Relaxed surfaces of TlNb3O8 (Immm)

Miller indices refer to the conventional cell with roughly a = 3.8 Å, b = 21.6 Å, c = 8.9 Å. A slab's termination, or an adsorbate's site, needn't be the most stable one. Unless it was free, the lattice is the bulk crystal's, which may come from another functional.

A (010) slab (24 Nb, 64 O and 8 Tl atoms), relaxed in r2SCAN with the first 64 atoms held:
96
Lattice="7.6056 0 0 3.8028 8.9723 0 0 0 36.8419" pbc="T T F"
O 3.803 3.089 11.926
O 7.606 3.089 11.926
O 3.803 5.883 11.926
O 7.606 5.883 11.926
O 0 0 12.168
O 3.803 0 12.168
Nb 1.901 0 12.729
Nb 5.704 0 12.729
Nb 3.803 4.486 13.082
Nb 7.606 4.486 13.082
O 1.901 4.486 13.643
O 5.704 4.486 13.643
O 1.901 1.397 13.885
O 5.704 1.397 13.885
O 5.704 7.575 13.885
O 9.507 7.575 13.885
O 3.803 3.073 14.883
O 7.606 3.073 14.883
O 3.803 5.9 14.883
O 7.606 5.9 14.883
Nb 1.901 2.749 15.418
Nb 5.704 2.749 15.418
Nb 5.704 6.223 15.418
Nb 9.507 6.223 15.418
O 1.901 4.486 16.361
O 5.704 4.486 16.361
O 1.901 1.704 16.809
O 5.704 1.704 16.809
O 5.704 7.268 16.809
O 9.507 7.268 16.809
Tl 0 0 18.421
Tl 3.803 0 18.421
Tl 3.803 4.486 18.421
Tl 7.606 4.486 18.421
O 1.901 1.704 20.033
O 5.704 1.704 20.033
O 5.704 7.268 20.033
O 9.507 7.268 20.033
O 1.901 4.486 20.481
O 5.704 4.486 20.481
Nb 1.901 2.749 21.424
Nb 5.704 2.749 21.424
Nb 5.704 6.223 21.424
Nb 9.507 6.223 21.424
O 3.803 3.073 21.959
O 7.606 3.073 21.959
O 3.803 5.9 21.959
O 7.606 5.9 21.959
O 1.901 1.397 22.957
O 5.704 1.397 22.957
O 5.704 7.575 22.957
O 9.507 7.575 22.957
O 1.901 4.486 23.199
O 5.704 4.486 23.199
Nb 3.803 4.486 23.76
Nb 7.606 4.486 23.76
Nb 1.901 0 24.113
Nb 5.704 0 24.113
O 0 0 24.674
O 3.803 0 24.674
O 3.803 3.089 24.916
O 7.606 3.089 24.916
O 3.803 5.883 24.916
O 7.606 5.883 24.916
Tl 5.704 0.545 7.688
Tl 5.705 4.602 7.86
O 4.081 2.736 9.001
O 7.327 2.736 9.001
O 3.928 6.157 9.036
O 7.481 6.157 9.036
O 3.906 0.002 9.45
O 7.502 0.002 9.45
Nb 3.821 1.725 10.402
Nb 7.586 1.725 10.402
Nb 3.812 7.239 10.389
Nb 7.597 7.239 10.389
O 1.901 1.438 10.866
O 9.507 7.517 10.927
O 5.704 7.601 10.939
O 5.704 1.395 11.003
O 1.901 1.395 25.839
O 5.704 7.517 25.915
O 9.507 7.601 25.903
O 5.704 1.438 25.976
Nb 3.783 1.725 26.44
Nb 7.624 1.725 26.44
Nb 3.794 7.239 26.453
Nb 7.615 7.239 26.453
O 0.103 0.002 27.392
O 3.7 0.002 27.392
O 3.525 2.736 27.841
O 7.884 2.736 27.84
O 3.678 6.157 27.806
O 7.73 6.157 27.806
Tl 9.508 4.602 28.982
Tl 1.901 0.545 29.153
